Relaxed structures from a DFT study of Zn at the Σ5 (310)[001] symmetric tilt grain boundary in fcc Rh

They can include metastable forms and reference structures, such as a clean host or a free molecule. Learned potentials proposed many of the starting structures, and made any amorphous part.

A periodic cell (Rh151Zn), relaxed in r2SCAN with the first 24 atoms held:
152
Lattice="7.6012 6.0093 0 -7.6012 6.0093 0 0 0 23.541" pbc="T T T"
Rh -1.9 2.79 0.584
Rh 1.9 2.79 0.584
Rh -1.9 8.799 0.584
Rh 1.9 8.799 0.584
Rh 0 0.885 0.99
Rh -3.801 6.894 0.99
Rh 0 6.894 0.99
Rh 3.801 6.894 0.99
Rh -5.701 5.105 1.767
Rh -1.9 5.105 1.767
Rh 1.9 5.105 1.767
Rh 5.701 5.105 1.767
Rh -1.9 2.1 21.774
Rh 1.9 2.1 21.774
Rh -1.9 8.109 21.774
Rh 1.9 8.109 21.774
Rh -3.8 3.89 22.551
Rh 0 3.889 22.551
Rh 3.8 3.89 22.551
Rh 0 9.899 22.551
Rh -5.701 5.795 22.957
Rh -1.9 5.795 22.957
Rh 1.9 5.794 22.957
Rh 5.701 5.795 22.957
Rh -3.8 3.296 2.266
Rh 0.001 3.3 2.263
Rh 3.801 3.296 2.269
Rh -0.001 9.309 2.263
Rh -1.889 1.504 2.859
Rh -5.698 7.509 2.856
Rh -1.899 7.509 2.855
Rh 1.892 7.513 2.858
Rh -3.801 5.691 3.484
Rh 0.001 5.692 3.484
Rh 3.8 5.701 3.475
Rh -0.002 11.701 3.484
Rh -1.9 3.888 4.109
Rh 1.9 3.89 4.112
Rh -1.902 9.899 4.113
Rh 1.9 9.897 4.109
Rh 0.003 2.092 4.685
Rh -3.8 8.101 4.696
Rh -0.001 8.102 4.684
Rh 3.801 8.102 4.689
Rh -5.699 6.307 5.265
Rh -1.904 6.307 5.265
Rh 1.899 6.309 5.262
Rh 5.701 6.309 5.262
Rh -3.802 4.492 5.886
Rh -0.002 4.502 5.886
Rh 3.799 4.497 5.883
Rh -0.001 10.511 5.886
Rh -1.9 2.684 6.508
Rh 1.895 2.684 6.504
Rh -1.897 8.692 6.505
Rh 1.895 8.694 6.508
Rh 0.003 0.896 7.084
Rh -3.804 6.904 7.09
Rh -0.009 6.905 7.083
Rh 3.798 6.894 7.085
Rh -5.705 5.108 7.659
Rh -1.901 5.109 7.66
Rh 1.908 5.105 7.655
Rh 5.689 5.104 7.656
Rh -3.802 3.301 8.289
Rh 0.01 3.301 8.286
Zn 3.798 3.275 8.328
Rh -0.013 9.309 8.286
Rh -5.705 7.498 8.931
Rh -1.904 7.498 8.93
Rh 1.896 7.492 8.918
Rh 5.703 7.492 8.918
Rh -3.803 5.711 9.504
Rh 0.008 5.696 9.503
Rh 3.798 5.711 9.497
Rh -0.012 11.704 9.504
Rh -1.897 3.889 9.993
Rh 1.883 3.893 9.996
Rh -1.889 9.901 9.995
Rh 1.894 9.898 9.993
Rh -0.004 2.099 10.803
Rh -3.801 8.088 10.82
Rh 0.003 8.109 10.799
Rh 3.801 8.114 10.8
Rh -5.717 6.195 11.188
Rh -1.888 6.196 11.188
Rh 1.906 6.206 11.184
Rh 5.691 6.205 11.184
Rh -1.905 3.241 12.354
Rh 1.899 3.24 12.35
Rh -1.903 9.248 12.35
Rh 1.9 9.249 12.353
Rh -3.806 5.137 12.762
Rh 0 5.137 12.769
Rh 3.795 5.137 12.767
Rh -0.011 11.146 12.768
Rh -5.704 6.93 13.529
Rh -1.905 6.929 13.529
Rh 1.898 6.93 13.531
Rh 5.696 6.931 13.53
Rh -0.002 2.724 14.033
Rh -3.804 8.732 14.031
Rh -0.003 8.733 14.034
Rh 3.798 8.736 14.038
Rh -5.706 4.521 14.624
Rh -1.902 4.521 14.625
Rh 1.899 4.52 14.624
Rh 5.696 4.521 14.623
Rh -0.002 0.325 15.249
Rh -3.803 6.333 15.248
Rh -0.002 6.334 15.25
Rh 3.799 6.334 15.251
Rh -1.9 2.128 15.878
Rh 1.901 2.128 15.878
Rh -1.901 8.137 15.878
Rh 1.9 8.138 15.878
Rh -3.802 3.923 16.456
Rh -0.001 3.922 16.456
Rh 3.799 3.921 16.456
Rh -0.002 9.931 16.455
Rh -5.704 5.713 17.032
Rh -1.903 5.713 17.032
Rh 1.898 5.713 17.032
Rh 5.699 5.713 17.032
Rh -0.001 1.511 17.654
Rh -3.802 7.52 17.654
Rh -0.002 7.52 17.654
Rh 3.799 7.521 17.653
Rh -1.901 3.319 18.277
Rh 1.899 3.319 18.277
Rh -1.9 9.329 18.277
Rh 1.9 9.329 18.277
Rh -3.803 5.11 18.854
Rh -0.002 5.109 18.855
Rh 3.798 5.109 18.854
Rh -0.002 11.119 18.854
Rh -5.704 6.904 19.429
Rh -1.904 6.903 19.429
Rh 1.897 6.903 19.428
Rh 5.698 6.903 19.428
Rh -0.001 2.698 20.059
Rh -3.802 8.707 20.059
Rh -0.001 8.707 20.058
Rh 3.799 8.707 20.058
Rh -5.701 4.511 20.687
Rh -1.901 4.511 20.688
Rh 1.9 4.511 20.687
Rh 5.701 4.512 20.687
Rh 0 0.297 21.273
Rh -3.801 6.307 21.273
Rh 0 6.306 21.273
Rh 3.8 6.306 21.271

A slab (Rh152Zn), relaxed in r2SCAN with the first 24 atoms held:
153
Lattice="7.6012 6.0093 0 -7.6012 6.0093 0 0 0 35.29" pbc="T T F"
Rh -1.902 2.07 15.888
Rh 1.899 2.069 15.888
Rh -1.902 8.079 15.888
Rh 1.899 8.079 15.888
Rh -3.802 3.863 16.633
Rh -0.002 3.863 16.633
Rh 3.799 3.863 16.633
Rh -0.002 9.872 16.633
Rh -5.702 5.768 17.058
Rh -1.902 5.768 17.058
Rh 1.899 5.768 17.058
Rh 5.699 5.768 17.058
Rh -1.902 2.848 18.229
Rh 1.899 2.848 18.229
Rh -1.902 8.857 18.229
Rh 1.899 8.857 18.229
Rh -0.002 0.94 18.611
Rh -3.802 6.949 18.611
Rh -0.002 6.949 18.611
Rh 3.799 6.949 18.611
Rh -5.702 5.164 19.42
Rh -1.902 5.164 19.42
Rh 1.899 5.164 19.42
Rh 5.699 5.164 19.42
Zn -0.005 1.43 5.947
Rh -1.875 3.283 6.463
Rh 1.864 3.284 6.463
Rh -1.91 9.286 6.488
Rh 1.9 9.287 6.487
Rh -3.791 5.043 7.037
Rh 3.783 5.044 7.037
Rh -0.005 5.074 7.05
Rh -0.006 11.061 7.016
Rh -5.677 6.858 7.555
Rh -1.907 6.872 7.571
Rh 1.897 6.872 7.573
Rh 5.667 6.858 7.555
Rh -3.819 8.661 8.105
Rh -0.005 8.658 8.12
Rh 3.808 8.66 8.105
Rh -0.005 2.7 8.192
Rh -1.907 10.502 8.748
Rh 1.896 10.502 8.747
Rh -1.91 4.497 8.762
Rh 1.901 4.498 8.761
Rh -0.004 0.297 9.357
Rh -3.801 6.311 9.363
Rh -0.003 6.306 9.365
Rh 3.793 6.311 9.365
Rh -1.904 8.087 9.944
Rh 1.896 8.088 9.944
Rh -1.905 2.075 9.955
Rh 1.899 2.076 9.954
Rh -0.004 9.892 10.548
Rh -3.803 3.879 10.553
Rh -0.004 3.889 10.57
Rh 3.796 3.879 10.553
Rh -5.703 5.674 11.135
Rh -1.901 5.676 11.148
Rh 1.894 5.676 11.148
Rh 5.697 5.674 11.135
Rh -0.004 1.47 11.757
Rh -3.802 7.48 11.761
Rh -0.003 7.487 11.762
Rh 3.795 7.479 11.761
Rh -1.905 3.265 12.367
Rh 1.9 3.265 12.367
Rh -1.902 9.274 12.359
Rh 1.898 9.274 12.359
Rh -3.806 5.068 12.949
Rh 3.8 5.068 12.95
Rh -0.003 11.076 12.948
Rh -0.002 5.069 12.959
Rh -5.705 6.868 13.542
Rh -1.902 6.867 13.541
Rh 1.895 6.867 13.542
Rh 5.698 6.868 13.541
Rh -0.003 2.661 14.162
Rh -3.801 8.671 14.161
Rh -0.003 8.673 14.164
Rh 3.796 8.671 14.16
Rh -1.901 4.473 14.779
Rh 1.898 4.473 14.78
Rh -1.902 10.483 14.778
Rh 1.899 10.483 14.779
Rh -0.002 0.261 15.37
Rh -3.802 6.269 15.371
Rh -0.001 6.274 15.378
Rh 3.8 6.27 15.371
Rh -3.802 3.355 19.917
Rh -0.001 3.355 19.916
Rh 3.8 3.355 19.917
Rh -0.001 9.364 19.917
Rh -1.902 1.558 20.497
Rh 1.899 1.559 20.497
Rh -1.902 7.568 20.497
Rh 1.898 7.568 20.497
Rh -3.803 5.757 21.127
Rh -0.003 5.757 21.127
Rh 3.798 5.757 21.127
Rh -0.003 11.766 21.127
Rh -1.904 3.951 21.748
Rh 1.897 3.951 21.748
Rh -1.904 9.961 21.748
Rh 1.897 9.961 21.748
Rh -0.003 2.15 22.333
Rh -3.803 8.159 22.333
Rh -0.003 8.159 22.334
Rh 3.798 8.159 22.333
Rh -5.703 6.359 22.925
Rh -1.903 6.359 22.925
Rh 1.898 6.358 22.925
Rh 5.699 6.359 22.925
Rh -3.804 4.565 23.526
Rh -0.003 4.565 23.526
Rh 3.797 4.565 23.526
Rh -0.003 10.574 23.526
Rh -1.903 2.757 24.146
Rh 1.897 2.757 24.146
Rh -1.904 8.766 24.146
Rh 1.897 8.766 24.146
Rh -0.004 0.966 24.731
Rh -3.805 6.975 24.731
Rh -0.004 6.975 24.731
Rh 3.796 6.975 24.731
Rh -5.705 5.17 25.34
Rh -1.904 5.17 25.341
Rh 1.897 5.17 25.34
Rh 5.697 5.17 25.34
Rh -3.805 3.395 25.922
Rh -0.004 3.395 25.922
Rh 3.796 3.395 25.922
Rh -0.004 9.404 25.922
Rh -1.906 1.577 26.529
Rh 1.895 1.577 26.529
Rh -1.905 7.586 26.529
Rh 1.895 7.586 26.529
Rh -3.806 5.745 27.168
Rh -0.005 5.745 27.168
Rh 3.795 5.745 27.168
Rh -0.006 11.754 27.167
Rh -1.905 3.953 27.713
Rh 1.896 3.954 27.713
Rh -1.905 9.963 27.713
Rh 1.896 9.963 27.713
Rh -0.005 2.141 28.244
Rh -3.806 8.15 28.244
Rh -0.005 8.15 28.244
Rh 3.796 8.15 28.244
Rh -5.706 6.384 28.793
Rh -1.906 6.384 28.793
Rh 1.895 6.384 28.793
Rh 5.696 6.384 28.793

A slab (Rh151Zn), relaxed in r2SCAN with the first 24 atoms held:
152
Lattice="7.6012 6.0093 0 -7.6012 6.0093 0 0 0 35.29" pbc="T T F"
Rh -1.902 2.07 15.888
Rh 1.899 2.069 15.888
Rh -1.902 8.079 15.888
Rh 1.899 8.079 15.888
Rh -3.802 3.863 16.633
Rh -0.002 3.863 16.633
Rh 3.799 3.863 16.633
Rh -0.002 9.872 16.633
Rh -5.702 5.768 17.058
Rh -1.902 5.768 17.058
Rh 1.899 5.768 17.058
Rh 5.699 5.768 17.058
Rh -1.902 2.848 18.229
Rh 1.899 2.848 18.229
Rh -1.902 8.857 18.229
Rh 1.899 8.857 18.229
Rh -0.002 0.94 18.611
Rh -3.802 6.949 18.611
Rh -0.002 6.949 18.611
Rh 3.799 6.949 18.611
Rh -5.702 5.164 19.42
Rh -1.902 5.164 19.42
Rh 1.899 5.164 19.42
Rh 5.699 5.164 19.42
Rh -1.906 3.289 6.496
Rh 1.895 3.289 6.496
Rh -1.906 9.298 6.496
Rh 1.895 9.298 6.496
Rh -3.805 5.055 7.044
Rh -0.005 5.055 7.044
Rh 3.796 5.055 7.044
Rh -0.005 11.064 7.044
Rh -5.705 6.868 7.574
Rh -1.905 6.868 7.574
Rh 1.896 6.868 7.574
Rh 5.697 6.868 7.574
Rh -0.006 2.65 8.121
Rh -3.806 8.659 8.121
Rh -0.005 8.659 8.12
Rh 3.795 8.659 8.121
Rh -1.906 4.491 8.76
Rh 1.895 4.492 8.76
Rh -1.906 10.501 8.76
Rh 1.895 10.501 8.76
Rh -0.004 0.3 9.366
Rh -3.805 6.309 9.366
Rh -0.004 6.31 9.366
Rh 3.797 6.309 9.366
Rh -1.904 2.075 9.947
Rh 1.897 2.075 9.947
Rh -1.904 8.084 9.947
Rh 1.897 8.084 9.947
Rh -3.805 3.88 10.556
Rh -0.004 3.88 10.556
Rh 3.797 3.88 10.557
Rh -0.004 9.889 10.557
Rh -5.704 5.673 11.142
Rh -1.903 5.673 11.142
Rh 1.897 5.673 11.142
Rh 5.698 5.673 11.142
Rh -0.003 1.47 11.762
Rh -3.804 7.48 11.762
Rh -0.003 7.48 11.762
Rh 3.797 7.48 11.762
Rh -1.903 3.263 12.361
Rh 1.898 3.263 12.362
Rh -1.903 9.272 12.361
Rh 1.898 9.272 12.362
Rh -3.803 5.067 12.951
Rh -0.003 5.067 12.951
Rh 3.798 5.067 12.951
Rh -0.003 11.076 12.951
Rh -5.704 6.868 13.544
Rh -1.904 6.868 13.544
Rh 1.897 6.867 13.544
Rh 5.697 6.868 13.544
Rh -0.003 2.661 14.162
Rh -3.803 8.671 14.162
Rh -0.003 8.671 14.162
Rh 3.798 8.671 14.162
Rh -1.902 4.473 14.779
Rh 1.899 4.473 14.78
Rh -1.902 10.482 14.779
Rh 1.899 10.482 14.779
Rh -0.001 0.261 15.372
Rh -3.802 6.271 15.372
Rh -0.001 6.271 15.372
Rh 3.799 6.27 15.372
Rh -3.802 3.356 19.915
Rh -0.001 3.356 19.914
Rh 3.799 3.354 19.916
Rh -0.001 9.363 19.916
Rh -1.902 1.559 20.495
Rh 1.898 1.558 20.495
Rh -1.902 7.57 20.495
Rh 1.9 7.567 20.496
Rh -3.802 5.757 21.125
Rh -0.003 5.757 21.125
Rh 3.801 5.754 21.127
Rh -0.006 11.764 21.126
Rh -1.904 3.95 21.745
Rh 1.896 3.95 21.745
Rh 1.898 9.959 21.746
Rh -1.904 9.956 21.762
Rh -0.001 2.15 22.331
Rh -3.805 8.159 22.331
Rh 0 8.159 22.33
Rh 3.797 8.159 22.331
Rh -5.701 6.361 22.919
Rh -1.903 6.358 22.922
Rh 1.895 6.361 22.92
Rh 5.698 6.359 22.924
Rh -3.804 4.563 23.524
Rh -0.003 4.564 23.524
Rh 3.789 4.567 23.532
Rh 0.006 10.577 23.531
Rh -1.903 2.756 24.141
Rh 1.9 2.752 24.148
Rh -1.903 8.772 24.131
Rh 1.894 8.762 24.148
Rh 0 0.966 24.727
Rh -3.799 6.97 24.731
Rh -0.01 6.97 24.732
Rh 3.793 6.976 24.727
Rh -5.703 5.17 25.326
Rh -1.904 5.174 25.347
Rh 1.897 5.17 25.327
Rh 5.697 5.17 25.338
Rh -3.799 3.397 25.921
Rh -0.009 3.397 25.922
Rh 3.797 3.386 25.928
Rh -0.005 9.397 25.927
Rh -1.904 1.56 26.517
Rh 1.903 1.576 26.529
Rh -1.905 7.6 26.517
Rh 1.887 7.585 26.53
Rh -3.804 5.742 27.17
Rh -0.009 5.743 27.171
Rh 3.794 5.74 27.159
Rh -0.003 11.749 27.159
Rh -1.906 3.929 27.684
Rh 1.882 3.953 27.71
Rh -1.904 9.959 27.701
Rh 1.909 9.961 27.709
Rh 0.001 2.129 28.238
Rh 3.79 8.138 28.238
Rh -3.807 8.151 28.258
Rh -0.004 8.153 28.258
Zn -1.907 6.349 28.795
Rh -5.706 6.373 28.784
Rh 1.896 6.374 28.783
Rh 5.696 6.383 28.789

A slab (Rh151Zn), relaxed in r2SCAN with the first 24 atoms held:
152
Lattice="7.6012 6.0093 0 -7.6012 6.0093 0 0 0 35.29" pbc="T T F"
Rh -1.902 2.07 15.888
Rh 1.899 2.069 15.888
Rh -1.902 8.079 15.888
Rh 1.899 8.079 15.888
Rh -3.802 3.863 16.633
Rh -0.002 3.863 16.633
Rh 3.799 3.863 16.633
Rh -0.002 9.872 16.633
Rh -5.702 5.768 17.058
Rh -1.902 5.768 17.058
Rh 1.899 5.768 17.058
Rh 5.699 5.768 17.058
Rh -1.902 2.848 18.229
Rh 1.899 2.848 18.229
Rh -1.902 8.857 18.229
Rh 1.899 8.857 18.229
Rh -0.002 0.94 18.611
Rh -3.802 6.949 18.611
Rh -0.002 6.949 18.611
Rh 3.799 6.949 18.611
Rh -5.702 5.164 19.42
Rh -1.902 5.164 19.42
Rh 1.899 5.164 19.42
Rh 5.699 5.164 19.42
Rh -1.905 3.289 6.495
Rh 1.895 3.289 6.495
Rh -1.906 9.298 6.495
Rh 1.895 9.298 6.495
Rh -3.805 5.055 7.043
Rh -0.005 5.055 7.043
Rh 3.796 5.055 7.043
Rh -0.005 11.064 7.043
Rh -5.705 6.868 7.574
Rh -1.905 6.868 7.574
Rh 1.896 6.868 7.574
Rh 5.697 6.868 7.574
Rh -0.005 2.649 8.12
Rh -3.806 8.659 8.12
Rh -0.006 8.659 8.12
Rh 3.795 8.659 8.12
Rh -1.906 4.491 8.759
Rh 1.895 4.492 8.759
Rh -1.906 10.501 8.759
Rh 1.895 10.501 8.759
Rh -0.004 0.3 9.366
Rh -3.805 6.309 9.366
Rh -0.004 6.309 9.365
Rh 3.797 6.309 9.365
Rh -1.904 2.075 9.947
Rh 1.897 2.075 9.947
Rh -1.904 8.084 9.947
Rh 1.897 8.084 9.947
Rh -3.804 3.88 10.556
Rh -0.004 3.88 10.556
Rh 3.797 3.88 10.556
Rh -0.004 9.889 10.556
Rh -5.704 5.673 11.141
Rh -1.903 5.673 11.142
Rh 1.897 5.673 11.142
Rh 5.698 5.673 11.142
Rh -0.003 1.47 11.762
Rh -3.804 7.48 11.762
Rh -0.003 7.48 11.762
Rh 3.797 7.48 11.762
Rh -1.902 3.263 12.361
Rh 1.898 3.263 12.361
Rh -1.903 9.272 12.361
Rh 1.898 9.272 12.361
Rh -3.804 5.067 12.951
Rh -0.003 5.067 12.951
Rh 3.798 5.067 12.951
Rh -0.003 11.076 12.951
Rh -5.704 6.868 13.544
Rh -1.904 6.868 13.543
Rh 1.897 6.867 13.543
Rh 5.697 6.867 13.543
Rh -0.003 2.662 14.162
Rh -3.803 8.671 14.162
Rh -0.003 8.671 14.162
Rh 3.798 8.671 14.161
Rh -1.902 4.473 14.779
Rh 1.899 4.473 14.779
Rh -1.902 10.482 14.779
Rh 1.899 10.482 14.779
Rh -0.001 0.261 15.372
Rh -3.802 6.27 15.372
Rh -0.001 6.271 15.372
Rh 3.799 6.27 15.372
Rh -3.802 3.356 19.916
Rh -0.001 3.355 19.915
Rh 3.8 3.357 19.915
Rh -0.001 9.365 19.916
Rh -1.902 1.557 20.497
Rh 1.9 1.56 20.496
Rh -1.903 7.569 20.497
Rh 1.899 7.567 20.497
Rh -3.804 5.758 21.124
Rh -0.004 5.756 21.126
Rh 3.797 5.755 21.136
Rh -0.002 11.765 21.127
Rh -1.904 3.951 21.746
Rh 1.898 3.954 21.749
Rh -1.905 9.962 21.748
Rh 1.898 9.961 21.746
Rh 0.001 2.153 22.328
Rh -3.804 8.161 22.335
Rh -0.007 8.163 22.329
Rh 3.798 8.159 22.331
Rh -5.702 6.359 22.924
Rh -1.905 6.359 22.924
Rh 1.889 6.362 22.931
Rh 5.707 6.362 22.931
Rh -3.804 4.566 23.523
Rh -0.001 4.561 23.526
Rh 3.797 4.569 23.525
Rh -0.006 10.571 23.527
Rh -1.902 2.759 24.141
Rh 1.895 8.769 24.141
Rh 1.901 2.757 24.151
Rh -1.909 8.765 24.15
Rh -0.006 0.966 24.718
Rh -3.806 6.98 24.742
Rh -0.001 6.976 24.719
Rh 3.796 6.979 24.732
Rh -5.702 5.173 25.337
Rh -1.907 5.173 25.336
Rh 1.898 5.166 25.346
Rh 5.696 5.166 25.346
Rh -3.804 3.386 25.914
Rh -0.004 3.399 25.922
Rh 3.796 3.38 25.943
Rh -0.005 9.408 25.922
Rh -1.905 1.573 26.519
Rh 1.891 1.572 26.536
Rh -1.903 7.582 26.537
Rh 1.895 7.582 26.519
Rh -3.805 5.733 27.145
Rh 3.797 5.739 27.163
Rh -0.017 5.754 27.166
Rh 0.003 11.762 27.165
Rh -1.915 3.954 27.708
Rh 1.875 3.962 27.716
Rh -1.886 9.97 27.715
Rh 1.904 9.964 27.708
Rh -0.012 2.137 28.234
Rh 0.004 8.147 28.233
Rh 3.795 8.149 28.236
Zn -3.808 8.182 28.325
Rh -5.694 6.382 28.794
Rh -1.918 6.386 28.796
Rh 1.891 6.401 28.792
Rh 5.701 6.402 28.794

A slab (Rh151Zn), relaxed in r2SCAN with the first 24 atoms held:
152
Lattice="7.6012 6.0093 0 -7.6012 6.0093 0 0 0 35.29" pbc="T T F"
Rh -1.902 2.07 15.888
Rh 1.899 2.069 15.888
Rh -1.902 8.079 15.888
Rh 1.899 8.079 15.888
Rh -3.802 3.863 16.633
Rh -0.002 3.863 16.633
Rh 3.799 3.863 16.633
Rh -0.002 9.872 16.633
Rh -5.702 5.768 17.058
Rh -1.902 5.768 17.058
Rh 1.899 5.768 17.058
Rh 5.699 5.768 17.058
Rh -1.902 2.848 18.229
Rh 1.899 2.848 18.229
Rh -1.902 8.857 18.229
Rh 1.899 8.857 18.229
Rh -0.002 0.94 18.611
Rh -3.802 6.949 18.611
Rh -0.002 6.949 18.611
Rh 3.799 6.949 18.611
Rh -5.702 5.164 19.42
Rh -1.902 5.164 19.42
Rh 1.899 5.164 19.42
Rh 5.699 5.164 19.42
Rh -1.906 3.288 6.495
Rh 1.895 3.288 6.495
Rh -1.906 9.298 6.495
Rh 1.895 9.298 6.495
Rh -3.805 5.054 7.043
Rh -0.005 5.054 7.043
Rh 3.796 5.054 7.043
Rh -0.005 11.063 7.043
Rh -5.705 6.867 7.573
Rh -1.905 6.867 7.573
Rh 1.896 6.867 7.573
Rh 5.697 6.867 7.573
Rh -0.005 2.649 8.12
Rh -3.806 8.658 8.12
Rh -0.006 8.658 8.12
Rh 3.795 8.658 8.12
Rh -1.906 4.491 8.759
Rh 1.895 4.491 8.759
Rh -1.906 10.5 8.759
Rh 1.895 10.5 8.759
Rh -0.004 0.299 9.365
Rh -3.805 6.309 9.365
Rh -0.004 6.309 9.365
Rh 3.797 6.309 9.365
Rh -1.904 2.074 9.947
Rh 1.897 2.075 9.947
Rh -1.904 8.084 9.947
Rh 1.897 8.084 9.946
Rh -3.805 3.88 10.556
Rh -0.004 3.88 10.556
Rh 3.797 3.88 10.556
Rh -0.004 9.889 10.556
Rh -5.704 5.672 11.141
Rh -1.903 5.672 11.141
Rh 1.897 5.672 11.141
Rh 5.698 5.672 11.141
Rh -0.003 1.47 11.762
Rh -3.804 7.479 11.762
Rh -0.003 7.479 11.762
Rh 3.797 7.479 11.762
Rh -1.903 3.262 12.361
Rh 1.898 3.263 12.361
Rh -1.903 9.272 12.361
Rh 1.898 9.272 12.361
Rh -3.804 5.067 12.951
Rh -0.003 5.067 12.951
Rh 3.798 5.067 12.951
Rh -0.003 11.076 12.951
Rh -5.704 6.867 13.543
Rh -1.904 6.867 13.543
Rh 1.897 6.867 13.543
Rh 5.698 6.867 13.543
Rh -0.003 2.661 14.162
Rh -3.804 8.671 14.161
Rh -0.003 8.671 14.162
Rh 3.798 8.671 14.161
Rh -1.902 4.473 14.779
Rh 1.898 4.473 14.78
Rh -1.902 10.482 14.78
Rh 1.899 10.482 14.779
Rh -0.001 0.261 15.372
Rh -3.802 6.27 15.372
Rh -0.001 6.271 15.372
Rh 3.799 6.27 15.372
Rh -3.801 3.355 19.916
Rh -0.002 3.356 19.916
Rh 3.799 3.356 19.917
Rh -0.001 9.365 19.917
Rh -1.902 1.558 20.506
Rh 1.899 1.559 20.495
Rh -1.902 7.569 20.497
Rh 1.898 7.568 20.495
Rh -3.804 5.759 21.128
Rh -0.003 5.759 21.128
Rh 3.797 5.759 21.126
Rh -0.002 11.768 21.126
Rh -1.904 3.953 21.747
Rh 1.898 3.954 21.745
Rh -1.904 9.961 21.749
Rh 1.895 9.963 21.745
Rh 0.005 2.157 22.337
Rh -3.805 8.16 22.334
Rh -0.002 8.16 22.334
Rh 3.79 8.166 22.338
Rh -5.707 6.356 22.928
Rh -1.903 6.361 22.926
Rh 1.901 6.356 22.927
Rh 5.698 6.369 22.91
Rh -3.804 4.568 23.526
Rh -0.003 4.568 23.526
Rh 3.8 4.563 23.529
Rh -0.008 10.572 23.529
Rh 1.893 2.756 24.138
Rh 1.901 8.765 24.138
Rh -1.904 2.768 24.15
Rh -1.904 8.766 24.155
Rh -0.009 0.965 24.729
Rh -3.807 6.975 24.73
Rh -0.003 6.975 24.731
Rh 3.801 6.973 24.729
Rh -5.713 5.171 25.342
Rh -1.904 5.178 25.345
Rh 1.903 5.171 25.342
Rh 5.696 5.16 25.327
Rh -3.809 3.395 25.92
Rh -0.001 3.396 25.92
Rh 3.802 3.39 25.929
Rh -0.012 9.4 25.93
Rh -1.906 1.57 26.53
Rh 1.895 1.576 26.524
Rh -1.905 7.594 26.534
Rh 1.893 7.585 26.525
Rh 3.818 5.743 27.148
Rh -0.029 11.752 27.149
Rh -3.813 5.743 27.169
Rh 0 5.743 27.169
Rh -1.906 3.947 27.709
Rh 1.908 3.951 27.706
Rh 1.883 9.961 27.706
Zn -1.909 9.988 27.846
Rh 0.004 2.138 28.24
Rh 3.786 8.147 28.239
Rh -3.825 8.131 28.255
Rh 0.013 8.132 28.256
Rh -5.726 6.368 28.791
Rh -1.906 6.376 28.778
Rh 1.915 6.367 28.791
Rh 5.695 6.435 28.824
